Relaxed point defects in Cu2MgSiSe2S2 (Pmn21)

Each is one defect in a periodic cell, named by the atoms that it adds and removes. Nearby atoms may have rearranged, and its site needn't be the most stable one. Unless it was free, the lattice is the bulk crystal's, which may come from another functional.

Cu in place of one Si atom (Cu17Mg8S16Se16Si7, charge -3), loosely relaxed in r2SCAN:
64
Lattice="7.7257 6.5995 -6.3449 7.7257 -6.5995 -6.3449 -7.7257 6.5995 -6.3449" pbc="T T T"
Se 7.724 5.492 -16.525
Cu 5.839 4.277 -15.783
Cu 9.611 4.278 -15.784
Se 7.727 1.259 -13.657
S 2.121 4.411 -13.531
S 5.6 4.355 -13.507
S 9.852 4.353 -13.508
S 2.102 10.969 -13.51
Se 3.874 0.958 -13.449
Se 11.58 0.957 -13.448
Se 3.892 7.585 -13.424
Mg 7.727 5.633 -12.948
Si 3.875 5.408 -12.772
Cu 2.005 2.326 -12.597
Cu 5.775 2.251 -12.598
Cu 9.68 2.25 -12.597
Cu 1.961 8.842 -12.625
Mg 0 12.073 -12.639
Se 3.845 -1.292 -10.482
Se 11.606 -1.293 -10.482
Se 3.897 5.35 -10.493
S -1.878 2.289 -10.39
S 1.876 2.287 -10.387
S -1.75 8.763 -10.356
S 1.749 8.763 -10.354
Se 7.724 -0.965 -10.311
S 5.986 2.232 -10.328
S 9.465 2.232 -10.327
Se 7.724 5.635 -10.283
Se -0.002 5.56 -10.179
Cu -0.003 1.237 -9.671
Mg 3.79 1.154 -9.686
Mg 11.662 1.153 -9.686
Mg 3.874 7.726 -9.665
Si 7.726 1.206 -9.611
Si -0.001 7.76 -9.605
Cu 5.813 -2.196 -9.44
Cu 9.636 -2.196 -9.442
Cu -1.996 4.291 -9.413
Cu 1.988 4.292 -9.415
Cu 5.831 4.35 -9.433
Cu 9.617 4.351 -9.433
Se 7.729 -5.317 -7.254
Se 7.726 1.254 -7.319
Se 0 1.391 -7.252
S 5.605 -2.189 -7.185
S 5.623 4.369 -7.165
Se 3.832 0.985 -7.08
S -2.156 4.325 -7.147
S 2.155 4.325 -7.149
Mg -0.001 5.399 -6.571
Si 3.85 -1.193 -6.427
Mg 7.726 -1.161 -6.41
Si -3.868 5.382 -6.418
Si 3.867 5.381 -6.418
Cu 5.732 -4.277 -6.257
Cu 5.763 2.241 -6.282
Cu -1.888 2.237 -6.153
Cu 1.886 2.24 -6.154
Se 3.827 -1.248 -4.148
S -1.744 2.263 -3.901
S 1.743 2.262 -3.902
Mg 3.852 1.128 -3.322
Si 0 1.196 -3.183

Cu in place of one Si atom (Cu17Mg8S16Se16Si7, charge -2, atomic moments summing to 0.9 μB), loosely relaxed in r2SCAN:
64
Lattice="7.7257 6.5995 -6.3449 7.7257 -6.5995 -6.3449 -7.7257 6.5995 -6.3449" pbc="T T T"
Se 7.725 5.569 -16.594
Cu 5.87 4.325 -15.8
Cu 9.58 4.325 -15.801
Se 7.727 1.251 -13.655
S 2.123 4.389 -13.518
S 5.612 4.364 -13.512
S 9.84 4.363 -13.514
S 2.114 10.96 -13.514
Se 3.882 0.957 -13.45
Se 11.57 0.957 -13.45
Se 3.88 7.58 -13.404
Mg 7.727 5.635 -12.917
Si 3.876 5.397 -12.769
Cu 2 2.303 -12.592
Cu 5.781 2.257 -12.607
Cu 9.672 2.257 -12.605
Cu 1.953 8.846 -12.611
Se 3.85 -1.31 -10.482
Se 11.601 -1.311 -10.482
Se 3.887 5.33 -10.487
S -1.921 2.246 -10.376
S 1.919 2.245 -10.374
Se 7.725 -0.966 -10.287
S 5.992 2.241 -10.336
S 9.459 2.241 -10.335
Se 7.724 5.642 -10.272
S -1.736 8.797 -10.342
S 1.736 8.796 -10.341
Se -0.002 5.561 -10.193
Mg 3.863 1.122 -9.656
Mg 11.588 1.12 -9.656
Cu -0.001 1.317 -9.68
Mg 3.866 7.723 -9.672
Si 7.725 1.212 -9.608
Si 0 7.766 -9.597
Cu 5.814 -2.207 -9.428
Cu 9.635 -2.207 -9.429
Cu -1.992 4.267 -9.421
Cu 1.985 4.269 -9.423
Cu 5.832 4.354 -9.432
Cu 9.618 4.355 -9.433
Se 7.727 -5.312 -7.263
Se 7.726 1.261 -7.318
Se 0 1.399 -7.256
S 5.603 -2.209 -7.171
S 2.148 4.326 -7.15
S 5.611 4.36 -7.167
Se 3.845 0.98 -7.06
S -2.149 4.326 -7.149
Mg 0 5.405 -6.54
Si 3.849 -1.202 -6.424
Mg 7.726 -1.149 -6.43
Si -3.865 5.383 -6.419
Si 3.863 5.383 -6.419
Mg 7.726 5.465 -6.377
Cu 5.772 2.245 -6.268
Cu 5.729 -4.297 -6.249
Cu -1.892 2.24 -6.164
Cu 1.89 2.242 -6.164
Se 3.836 -1.268 -4.143
S -1.748 2.258 -3.911
S 1.747 2.258 -3.91
Mg 3.86 1.125 -3.327
Si 0 1.206 -3.193

Mg in place of one S atom (Cu16Mg9S15Se16Si8, charge +2), relaxed in r2SCAN:
64
Lattice="7.7257 6.5995 -6.3449 7.7257 -6.5995 -6.3449 -7.7257 6.5995 -6.3449" pbc="T T T"
Se 7.713 5.695 -16.556
Mg 3.953 7.646 -15.915
Cu 5.811 4.43 -15.758
Cu 9.533 4.314 -15.73
Cu 2.051 2.218 -13.798
Se 7.77 1.27 -13.618
S 5.559 4.338 -13.499
S 9.797 4.339 -13.477
S 2.085 10.963 -13.515
Se 11.622 0.944 -13.393
Se 3.984 0.98 -13.421
S 1.997 4.416 -13.38
Se 3.849 7.549 -13.313
Mg 7.697 5.542 -12.933
Si 3.867 5.375 -12.733
Cu 9.728 2.234 -12.587
Cu 5.873 2.284 -12.558
Cu 1.957 8.892 -12.534
Mg 1.863 2.927 -11.155
Se 3.714 -1.282 -10.495
Se 11.498 -1.355 -10.405
Se 3.8 4.998 -10.441
S -1.79 2.25 -10.343
S 6.127 2.246 -10.32
S 9.629 2.24 -10.319
Se 7.65 5.577 -10.311
S 1.775 8.793 -10.28
S -1.692 8.909 -10.311
Se -0.147 5.634 -10.246
Se 7.677 -0.963 -10.147
Si 0.123 1.388 -9.726
Si 7.897 1.274 -9.595
Mg 3.841 7.567 -9.621
Si 0.001 7.842 -9.551
Cu 5.654 -2.307 -9.455
Cu -2.027 4.288 -9.388
Cu 9.578 4.361 -9.43
Cu 9.564 -2.395 -9.331
Cu 5.852 4.31 -9.322
Mg 5.054 0.388 -9.192
Cu 1.789 4.885 -9.194
Se 0.006 1.355 -7.394
Se 7.65 -5.381 -7.329
Se 7.739 1.378 -7.308
S 5.536 -2.207 -7.176
Se 3.801 0.967 -7.06
S 5.564 4.327 -7.092
S -2.155 4.354 -7.136
S 2.076 4.386 -7.067
Mg 7.563 -0.989 -6.485
Si 3.778 -1.214 -6.372
Si -3.905 5.368 -6.419
Mg 7.697 5.406 -6.399
Mg -0.07 5.475 -6.404
Cu -1.909 2.256 -6.258
Si 3.85 5.385 -6.342
Cu 5.783 -4.291 -6.239
Cu 5.712 2.207 -6.21
Cu 1.862 2.272 -6.244
Se 3.807 -1.283 -4.103
S -1.821 2.191 -3.993
S 1.698 2.168 -3.969
Mg 3.934 1.131 -3.366
Si -0.086 1.136 -3.278

Mg in place of one S atom (Cu16Mg9S15Se16Si8, charge -2), loosely relaxed in r2SCAN:
64
Lattice="7.7257 6.5995 -6.3449 7.7257 -6.5995 -6.3449 -7.7257 6.5995 -6.3449" pbc="T T T"
Se 7.648 5.515 -16.469
Cu 5.76 4.262 -15.676
Cu 9.723 4.531 -15.718
S 9.891 4.348 -13.478
S 2.102 11.024 -13.526
Se 11.654 0.955 -13.384
S 2.054 4.413 -13.421
S 5.583 4.351 -13.437
Se 3.835 7.556 -13.343
Mg 7.75 5.433 -12.785
Cu 2.546 2.223 -12.665
Cu 6.001 2.201 -12.702
Cu 9.646 2.189 -12.684
Si 3.83 5.382 -12.718
Mg 0.007 12.108 -12.682
Cu 1.921 8.932 -12.628
Mg -0.018 5.745 -12.268
Mg 1.279 2.78 -10.7
Se 3.933 -1.152 -10.485
Se 11.557 -1.425 -10.432
Se 7.712 -0.933 -10.384
Mg 3.762 1.39 -10.36
S 6.046 2.324 -10.427
S 9.443 2.259 -10.393
Se 3.944 5.415 -10.416
S -1.769 8.908 -10.434
S 1.908 9.106 -10.377
S -2.169 1.88 -10.315
Se 7.751 5.651 -10.182
Si 0.14 7.778 -10.154
Se -0.102 4.673 -9.964
Si 7.707 1.225 -9.65
Mg 3.828 7.836 -9.608
Mg 11.271 0.905 -9.535
Si -0.24 1.152 -9.531
Cu 9.693 4.35 -9.456
Cu 9.527 -2.204 -9.362
Cu 5.853 4.351 -9.385
Cu 5.866 -2.157 -9.342
Cu -2.281 3.862 -9.288
Cu 2.066 4.882 -9.174
Se 0.119 7.844 -7.654
Se 7.721 1.302 -7.364
Se 3.816 0.953 -7.273
Se -3.568 7.434 -7.311
Se 7.931 -5.253 -7.175
Se -0.104 1.22 -7.189
S 5.724 -2.155 -7.069
S -2.168 4.197 -7.073
S 5.644 4.378 -7.13
S 2.168 4.332 -7.04
Mg -0.041 5.519 -6.718
Si 3.903 -1.177 -6.448
Si -3.837 5.344 -6.419
Si 3.905 5.378 -6.355
Cu 1.944 2.153 -6.268
Cu 5.666 2.198 -6.328
Cu 5.877 -4.326 -6.2
Cu -1.976 2.159 -6.039
Se 3.905 -1.272 -4.163
S 1.717 2.269 -3.968
S -1.73 2.284 -3.807
Mg 3.904 1.168 -3.528
Si 0.032 1.227 -3.137

Mg in place of one S atom (Cu16Mg9S15Se16Si8, charge -4), loosely relaxed in r2SCAN:
64
Lattice="7.7257 6.5995 -6.3449 7.7257 -6.5995 -6.3449 -7.7257 6.5995 -6.3449" pbc="T T T"
Se 7.538 5.47 -16.36
Cu 9.676 4.471 -15.787
Cu 5.559 4.268 -15.705
S 10.01 4.261 -13.554
Se 3.839 1.025 -13.526
S 5.486 4.368 -13.475
S 2.056 11.101 -13.538
Se 11.638 0.938 -13.404
Se 3.798 7.669 -13.449
S 2.073 4.511 -13.31
Mg 7.785 5.355 -13.129
Cu 9.592 2.134 -12.698
Cu 5.827 2.193 -12.673
Si 3.838 5.539 -12.701
Cu 1.852 8.973 -12.7
Mg 0.034 12.337 -12.621
Mg -0.035 5.731 -12.082
Cu 3.434 2.881 -11.866
Mg 1.154 2.557 -10.995
Se 7.807 5.408 -10.619
Se 11.418 -1.445 -10.542
Se 3.851 -1.096 -10.481
Se 7.752 -1.016 -10.479
S 1.665 9.05 -10.45
S 6.036 2.178 -10.385
S 9.455 2.21 -10.402
Se 4.063 5.684 -10.448
S -1.983 8.913 -10.436
S -2.136 1.982 -10.19
Si -0.124 7.771 -10.108
Se 0.336 4.616 -9.801
Si 7.748 1.114 -9.685
Mg 3.784 1.362 -9.702
Mg 11.314 0.877 -9.627
Cu 2.866 3.8 -9.593
Mg 3.729 8.061 -9.605
Si -0.219 1.142 -9.472
Cu 5.931 4.325 -9.515
Cu 9.63 4.37 -9.479
Cu -1.983 4.104 -9.42
Cu 5.881 -2.138 -9.347
Cu 9.425 -2.389 -9.238
Se -0.031 7.846 -7.627
Se 7.705 1.206 -7.381
S 2.403 4.166 -7.299
Se -0.154 1.26 -7.162
S -2.203 4.423 -7.165
S 5.805 4.438 -7.199
Se 3.779 0.942 -7.096
Mg 0.136 5.361 -7.076
S 5.778 -2.15 -7.039
Se 8.012 -5.027 -6.711
Si 3.987 5.324 -6.456
Si 3.957 -1.23 -6.417
Cu 5.749 2.273 -6.377
Si -3.896 5.488 -6.428
Cu -2.074 2.378 -6.201
Cu 5.828 -4.351 -6.106
Cu 1.837 2.241 -6.129
Se 3.945 -1.29 -4.13
S -1.905 2.401 -3.976
S 1.518 2.145 -3.887
Mg 3.679 1.161 -3.428
Si -0.318 0.931 -3.049

Mg in place of one S atom (Cu16Mg9S15Se16Si8, charge +1, atomic moments summing to 0.4 μB), relaxed in r2SCAN:
64
Lattice="7.7257 6.5995 -6.3449 7.7257 -6.5995 -6.3449 -7.7257 6.5995 -6.3449" pbc="T T T"
Se 7.624 5.636 -16.544
Cu 5.733 4.343 -15.765
Cu 9.484 4.328 -15.735
Se 7.748 1.287 -13.644
Se 3.993 0.937 -13.484
S 5.547 4.343 -13.506
S 9.8 4.337 -13.487
S 2.044 4.437 -13.478
S 2.071 10.972 -13.516
Se 11.614 0.953 -13.418
Se 3.818 7.58 -13.369
Cu 2.083 2.245 -13.307
Mg 7.684 5.495 -12.884
Si 3.844 5.403 -12.76
Cu 9.714 2.229 -12.602
Cu 5.829 2.279 -12.57
Cu 1.907 8.89 -12.565
Mg 2.357 2.315 -10.572
Se 3.688 -1.297 -10.508
Se 11.496 -1.333 -10.465
Se 3.885 5.24 -10.466
S -1.8 2.249 -10.344
S 9.62 2.247 -10.333
S 6.15 2.299 -10.344
Se 7.698 5.628 -10.28
S 1.727 8.82 -10.312
S -1.735 8.853 -10.347
Se 7.656 -0.932 -10.225
Se -0.094 5.614 -10.24
Si 0.057 1.316 -9.654
Mg 11.671 1.058 -9.608
Si 7.885 1.277 -9.614
Mg 3.845 7.699 -9.649
Si -0.021 7.82 -9.578
Cu 9.547 -2.29 -9.395
Cu 5.671 -2.208 -9.445
Cu -1.98 4.296 -9.387
Cu 5.859 4.353 -9.362
Cu 9.604 4.363 -9.431
Mg 4.914 0.526 -9.28
Cu 1.902 4.832 -9.291
Se 7.692 -5.34 -7.3
Se -0.08 1.293 -7.324
Se 7.708 1.32 -7.327
S 5.546 -2.205 -7.174
Se 3.76 0.962 -7.062
S -2.156 4.326 -7.134
S 5.569 4.33 -7.129
S 2.078 4.369 -7.134
Mg 7.64 -1.074 -6.47
Mg -0.06 5.477 -6.475
Si 3.788 -1.222 -6.381
Si -3.899 5.358 -6.439
Si 3.843 5.381 -6.396
Mg 7.682 5.441 -6.401
Cu 5.699 2.205 -6.261
Cu 1.794 2.282 -6.261
Cu 5.774 -4.302 -6.245
Cu -1.98 2.237 -6.209
Se 3.835 -1.297 -4.114
S 1.701 2.234 -3.99
S -1.787 2.262 -3.957
Mg 3.866 1.129 -3.397
Si -0.044 1.196 -3.252

Mg in place of one Se atom (Cu16Mg9S16Se15Si8, charge +2), relaxed in r2SCAN:
64
Lattice="7.7257 6.5995 -6.3449 7.7257 -6.5995 -6.3449 -7.7257 6.5995 -6.3449" pbc="T T T"
Se 7.722 5.683 -16.678
Cu 5.886 4.4 -15.789
Cu 9.562 4.399 -15.793
Se 7.723 1.317 -13.694
S 2.115 10.986 -13.563
S 2.184 4.39 -13.502
S 5.769 4.491 -13.495
S 9.68 4.493 -13.499
Se 3.931 7.589 -13.508
Se 3.779 1.009 -13.437
Se 11.666 1.012 -13.436
Mg 7.719 6.375 -13.416
Si 3.915 5.421 -12.759
Cu 5.688 2.22 -12.737
Cu 9.759 2.221 -12.736
Cu 2.013 8.874 -12.645
Cu 1.897 2.319 -12.527
Mg 7.721 3.626 -11.882
Se 3.831 -1.255 -10.503
Se 11.619 -1.255 -10.504
Se 3.885 5.353 -10.491
Se 7.722 5.817 -10.475
S 6.021 2.313 -10.386
S 9.426 2.314 -10.385
S -1.754 8.891 -10.369
S 1.75 8.889 -10.369
S -1.694 2.285 -10.277
S 1.688 2.285 -10.274
Se -0.002 5.669 -10.267
Se 7.724 -0.945 -10.223
Mg 3.792 1.18 -9.775
Mg 11.654 1.181 -9.776
Mg 3.856 7.77 -9.674
Si -0.002 7.86 -9.675
Si 7.725 1.215 -9.565
Cu -1.919 4.395 -9.452
Cu 1.915 4.396 -9.453
Cu 5.888 4.464 -9.48
Cu 9.555 4.467 -9.481
Cu 5.767 -2.165 -9.402
Cu 9.682 -2.165 -9.402
Si -0.004 1.203 -9.362
Se 7.724 -5.246 -7.34
Se 7.726 1.328 -7.3
S 5.526 -2.21 -7.158
Se 3.79 0.996 -7.167
S -2.11 4.417 -7.189
S 2.106 4.417 -7.19
S 5.603 4.385 -7.218
Mg 7.719 -1.124 -6.508
Mg -0.002 5.51 -6.464
Mg 7.723 5.522 -6.538
Si 3.803 -1.17 -6.408
Si -3.879 5.412 -6.441
Si 3.874 5.414 -6.442
Cu 5.712 2.273 -6.3
Cu 5.822 -4.279 -6.185
Cu -2.248 2.418 -6.146
Cu 2.247 2.423 -6.144
Se 3.836 -1.25 -4.141
S -1.757 2.346 -3.986
S 1.754 2.345 -3.983
Mg 3.868 1.168 -3.331
Si -0.002 1.355 -3.26

Mg in place of one Se atom (Cu16Mg9S16Se15Si8, charge -2), loosely relaxed in r2SCAN:
64
Lattice="7.7257 6.5995 -6.3449 7.7257 -6.5995 -6.3449 -7.7257 6.5995 -6.3449" pbc="T T T"
Se 7.717 5.41 -16.919
Cu 5.81 4.379 -15.835
Cu 9.535 4.361 -15.702
Se 7.638 1.289 -13.671
S 5.674 4.502 -13.553
Se 11.47 1.038 -13.515
S 2.085 4.495 -13.516
S 2.409 11.028 -13.45
S 9.692 4.464 -13.442
Se 4.061 7.635 -13.347
Se 3.696 1.23 -13.235
Mg 7.64 6.141 -13.2
Si 3.886 5.452 -12.809
Cu 5.737 2.384 -12.656
Cu 9.569 2.325 -12.604
Cu 2.104 8.916 -12.608
Cu 1.756 2.466 -12.501
S -1.874 2.007 -10.559
Se 11.549 -1.254 -10.529
Se 3.872 5.296 -10.523
Se 3.772 -1.237 -10.341
Se 7.673 -0.914 -10.25
S 5.95 2.276 -10.344
S 9.437 2.29 -10.325
Se -0.051 5.659 -10.34
S -1.818 8.813 -10.327
S 1.699 8.844 -10.336
S 1.619 2.204 -10.214
Se 7.757 5.635 -10.175
Mg 3.838 7.725 -9.754
Si -0.282 0.85 -9.585
Mg 11.523 1.137 -9.585
Mg 3.807 1.164 -9.648
Si 7.692 1.273 -9.597
Cu -1.893 4.082 -9.615
Si -0.047 7.814 -9.612
Cu 1.887 4.445 -9.494
Cu 5.746 -2.163 -9.392
Cu 9.606 -2.137 -9.441
Cu 5.835 4.379 -9.426
Mg -3.829 7.665 -9.42
Cu 9.652 4.392 -9.305
Mg 0.921 2.422 -7.787
S -1.214 3.492 -7.543
Se 7.744 1.441 -7.302
Se 7.658 -5.327 -7.209
S 5.521 4.379 -7.185
S 1.986 4.609 -7.193
S 5.54 -2.148 -7.135
Se 3.69 1.048 -6.971
Mg 7.855 5.351 -6.822
Mg 7.674 -0.991 -6.547
Mg -0.602 5.493 -6.497
Si 3.795 5.454 -6.479
Cu 5.636 -4.317 -6.43
Si 3.766 -1.185 -6.38
Cu 5.7 2.271 -6.254
Si -3.509 5.592 -6.316
Cu -0.838 1.95 -5.924
Cu 1.476 1.254 -5.688
Se 3.895 -1.314 -4.084
S -1.721 2.286 -3.868
S 1.816 2.249 -3.706
Si 0.005 1.219 -3.142

Mg in place of one Se atom (Cu16Mg9S16Se15Si8, charge -4), loosely relaxed in r2SCAN:
64
Lattice="7.7257 6.5995 -6.3449 7.7257 -6.5995 -6.3449 -7.7257 6.5995 -6.3449" pbc="T T T"
Se 7.805 5.622 -16.638
Cu 9.647 4.329 -15.756
Cu 5.972 4.366 -15.644
Se 7.745 1.266 -13.673
S 2.135 4.298 -13.491
S 9.774 4.351 -13.476
Se 3.74 7.492 -13.513
S 2.008 10.972 -13.465
Se 3.909 0.912 -13.449
S 5.614 4.313 -13.403
Se 11.553 0.727 -13.244
Cu 1.857 2.079 -12.769
Si 3.838 5.334 -12.728
Mg 7.636 5.609 -12.711
Cu 5.793 2.179 -12.559
Cu 9.737 2.201 -12.588
Cu 1.944 8.846 -12.581
Se 3.855 -1.242 -10.47
S 1.865 2.155 -10.547
S -1.61 2.259 -10.378
Se 3.821 5.219 -10.426
Se -0.098 5.669 -10.38
Se 11.851 -1.103 -10.265
S 6.022 2.184 -10.302
S 9.458 2.22 -10.302
S 1.781 8.799 -10.306
S -1.695 8.895 -10.33
Se 7.801 -1.06 -10.208
Se 7.705 5.549 -10.211
Mg 11.711 1.303 -9.768
Mg 3.873 1.154 -9.668
Mg -3.671 7.648 -9.658
Si 7.753 1.143 -9.557
Cu 1.763 4.243 -9.644
Si 0.004 7.816 -9.641
Cu 5.81 -2.251 -9.426
Cu 9.911 -2.194 -9.413
Si 0.169 1.201 -9.448
Cu -1.924 4.299 -9.425
Cu 5.825 4.314 -9.355
Cu 9.601 4.354 -9.39
Mg 3.711 7.558 -9.407
Se 7.688 -5.105 -7.67
S 1.059 3.917 -7.532
Se 7.696 1.19 -7.279
S 5.501 -2.309 -7.158
S -2.275 4.259 -7.166
Se 3.763 0.991 -7.101
S 5.979 4.4 -7.091
Mg 0.096 1.863 -6.845
Mg 7.68 -1.27 -6.596
Mg 7.822 5.893 -6.525
Si 3.805 -1.215 -6.443
Si -3.956 5.348 -6.405
Mg -0.261 5.492 -6.434
Cu 5.813 -4.52 -6.278
Cu 5.709 2.261 -6.27
Si 4.052 4.986 -6.209
Cu -2.482 2.274 -6.059
Cu 2.64 3.232 -6.115
Se 3.839 -1.344 -4.15
Si 0.003 1.417 -4.07
S 2.315 2.392 -4.061
S -2.244 2.255 -3.885

Mg in place of one Se atom (Cu16Mg9S16Se15Si8, charge +1, atomic moments summing to 0.4 μB), relaxed in r2SCAN:
64
Lattice="7.7257 6.5995 -6.3449 7.7257 -6.5995 -6.3449 -7.7257 6.5995 -6.3449" pbc="T T T"
Se 7.723 5.619 -16.759
Cu 5.877 4.394 -15.804
Cu 9.571 4.394 -15.806
Se 7.725 1.312 -13.691
S 2.176 4.42 -13.51
S 5.742 4.492 -13.515
S 9.705 4.49 -13.517
Se 3.995 7.622 -13.459
S 2.152 10.961 -13.535
Se 3.818 0.987 -13.446
Se 11.627 0.984 -13.447
Si 3.928 5.427 -12.77
Cu 5.703 2.267 -12.74
Cu 9.747 2.268 -12.737
Cu 1.945 2.331 -12.58
Cu 2.018 8.843 -12.645
Mg 7.724 3.829 -11.983
Se 3.846 -1.254 -10.493
Se 11.602 -1.256 -10.493
Se 3.865 5.341 -10.497
S 6.017 2.313 -10.405
S 9.43 2.313 -10.403
S -1.752 8.874 -10.371
S 1.748 8.873 -10.37
Se 7.723 -0.94 -10.25
S -1.715 2.262 -10.34
S 1.71 2.261 -10.336
Se -0.004 5.658 -10.264
Se 7.722 5.737 -10.251
Mg 3.802 1.181 -9.729
Mg 11.645 1.18 -9.731
Si -0.002 7.85 -9.664
Mg 3.85 7.752 -9.678
Si 7.724 1.227 -9.6
Si -0.004 1.146 -9.487
Cu -1.91 4.35 -9.455
Cu 1.903 4.352 -9.456
Cu 5.784 -2.17 -9.409
Cu 9.662 -2.169 -9.41
Cu 5.817 4.417 -9.443
Cu 9.627 4.42 -9.443
Se 7.724 -5.237 -7.292
Se 7.724 1.337 -7.322
S 5.543 -2.18 -7.165
S -2.092 4.368 -7.185
S 2.086 4.366 -7.185
S 5.569 4.36 -7.19
Se 3.727 1.023 -7.112
Mg -0.004 0.464 -6.899
Mg 7.723 5.495 -6.601
Mg 7.723 -1.108 -6.504
Mg -0.002 5.484 -6.49
Si 3.792 -1.173 -6.425
Si -3.846 5.392 -6.43
Si 3.841 5.39 -6.43
Cu 5.705 2.242 -6.3
Cu 5.773 -4.271 -6.239
Cu -1.92 2.33 -6.173
Cu 1.915 2.328 -6.172
Se 3.855 -1.259 -4.151
S -1.756 2.321 -3.941
S 1.751 2.32 -3.94
Mg 3.871 1.153 -3.333
Si -0.003 1.332 -3.206

Mg in place of one Se atom (Cu16Mg9S16Se15Si8, charge -3, atomic moments summing to 0.5 μB), loosely relaxed in r2SCAN:
64
Lattice="7.7257 6.5995 -6.3449 7.7257 -6.5995 -6.3449 -7.7257 6.5995 -6.3449" pbc="T T T"
Se 7.79 5.617 -16.621
Cu 9.655 4.326 -15.773
Cu 5.961 4.351 -15.637
Se 7.745 1.292 -13.675
Se 3.889 0.936 -13.451
S 2.149 4.301 -13.469
S 9.811 4.335 -13.494
Se 3.824 7.506 -13.493
S 2.018 10.974 -13.461
S 5.627 4.323 -13.394
Se 11.556 0.704 -13.254
Cu 1.827 2.082 -12.74
Si 3.854 5.337 -12.704
Mg 7.704 5.518 -12.705
Cu 5.785 2.182 -12.558
Cu 9.751 2.186 -12.594
Cu 1.982 8.834 -12.59
Se 3.872 -1.257 -10.481
S 1.808 2.125 -10.506
S -1.633 2.248 -10.419
Se 3.81 5.235 -10.406
Se -0.104 5.668 -10.375
S 6 2.183 -10.297
S 9.457 2.23 -10.313
S 1.78 8.795 -10.309
S -1.706 8.886 -10.325
Se 11.832 -1.121 -10.246
Se 7.806 -1.029 -10.206
Se 7.694 5.507 -10.198
Mg 11.692 1.291 -9.762
Mg 3.85 1.14 -9.652
Si 7.748 1.165 -9.558
Cu 1.755 4.231 -9.648
Si -0.001 7.808 -9.634
Cu -1.948 4.287 -9.466
Cu 5.835 -2.231 -9.417
Cu 9.886 -2.195 -9.393
Si 0.092 1.186 -9.447
Cu 9.628 4.34 -9.383
Mg 3.76 7.594 -9.418
Cu 5.784 4.288 -9.332
Se 7.716 -5.134 -7.715
S 1.048 3.927 -7.53
Se 7.733 1.205 -7.28
S 5.521 -2.303 -7.155
S -2.265 4.318 -7.199
Se 3.771 1.002 -7.08
S 5.972 4.394 -7.076
Mg 0.154 1.847 -6.854
Mg 7.694 -1.252 -6.59
Mg 7.821 5.887 -6.514
Si 3.823 -1.209 -6.442
Si -3.957 5.373 -6.418
Mg -0.244 5.527 -6.43
Cu 5.83 -4.536 -6.34
Cu 5.754 2.249 -6.267
Si 4.053 4.976 -6.191
Cu 2.611 3.246 -6.098
Cu -2.531 2.406 -6.027
Se 3.832 -1.303 -4.151
Si 0.003 1.286 -4.166
S 2.129 2.391 -4.069
S -2.101 2.252 -3.883
Mg 3.973 1.107 -3.333

Mg in place of one Cu atom (Cu15Mg9S16Se16Si8, charge +1), loosely relaxed in r2SCAN:
64
Lattice="7.7257 6.5995 -6.3449 7.7257 -6.5995 -6.3449 -7.7257 6.5995 -6.3449" pbc="T T T"
Se 7.736 5.614 -16.581
Cu 9.652 4.335 -15.769
Cu 5.808 4.353 -15.769
Se 7.731 1.309 -13.648
Se 3.956 0.922 -13.5
S 9.849 4.341 -13.511
S 5.571 4.36 -13.515
S 2.078 4.487 -13.537
S 2.128 10.953 -13.509
Se 11.583 0.974 -13.407
Se 3.879 7.608 -13.431
Si 3.875 5.443 -12.761
Mg 7.722 5.443 -12.848
Mg 1.978 2.229 -12.679
Cu 5.791 2.281 -12.588
Cu 9.676 2.252 -12.59
Cu 1.964 8.852 -12.59
Se 3.861 -1.288 -10.484
Se 11.587 -1.292 -10.48
Se 3.861 5.312 -10.488
S -1.71 2.244 -10.321
S 5.977 2.249 -10.334
S 9.471 2.248 -10.336
Se 7.726 5.607 -10.264
S 1.753 8.839 -10.334
S -1.726 8.858 -10.334
Se 7.701 -0.957 -10.248
S 1.782 2.223 -10.249
Se -0.007 5.639 -10.235
Mg 11.595 1.129 -9.681
Mg 3.932 1.085 -9.569
Si -0.005 1.185 -9.56
Si 7.73 1.229 -9.603
Mg 3.862 7.724 -9.643
Si 0.009 7.828 -9.585
Cu 9.616 -2.228 -9.463
Cu 5.808 -2.25 -9.417
Cu -1.9 4.342 -9.406
Cu 9.634 4.342 -9.42
Cu 1.911 4.382 -9.42
Cu 5.808 4.35 -9.429
Se 7.651 -5.395 -7.318
Se 0.01 1.272 -7.287
Se 7.727 1.355 -7.323
S 5.609 -2.249 -7.157
S -2.105 4.338 -7.15
S 5.569 4.34 -7.174
S 2.104 4.358 -7.156
Se 3.856 0.957 -7.01
Mg 7.649 -1.02 -6.467
Mg 7.698 5.373 -6.468
Mg -0.001 5.497 -6.484
Si 3.857 -1.246 -6.405
Si -3.849 5.342 -6.416
Si 3.846 5.386 -6.416
Cu 5.758 -4.34 -6.223
Cu -1.932 2.243 -6.234
Cu 1.94 2.269 -6.225
Cu 5.772 2.255 -6.242
Se 3.868 -1.336 -4.128
S -1.741 2.242 -3.978
S 1.735 2.246 -3.954
Mg 3.884 1.1 -3.434
Si -0.01 1.187 -3.279
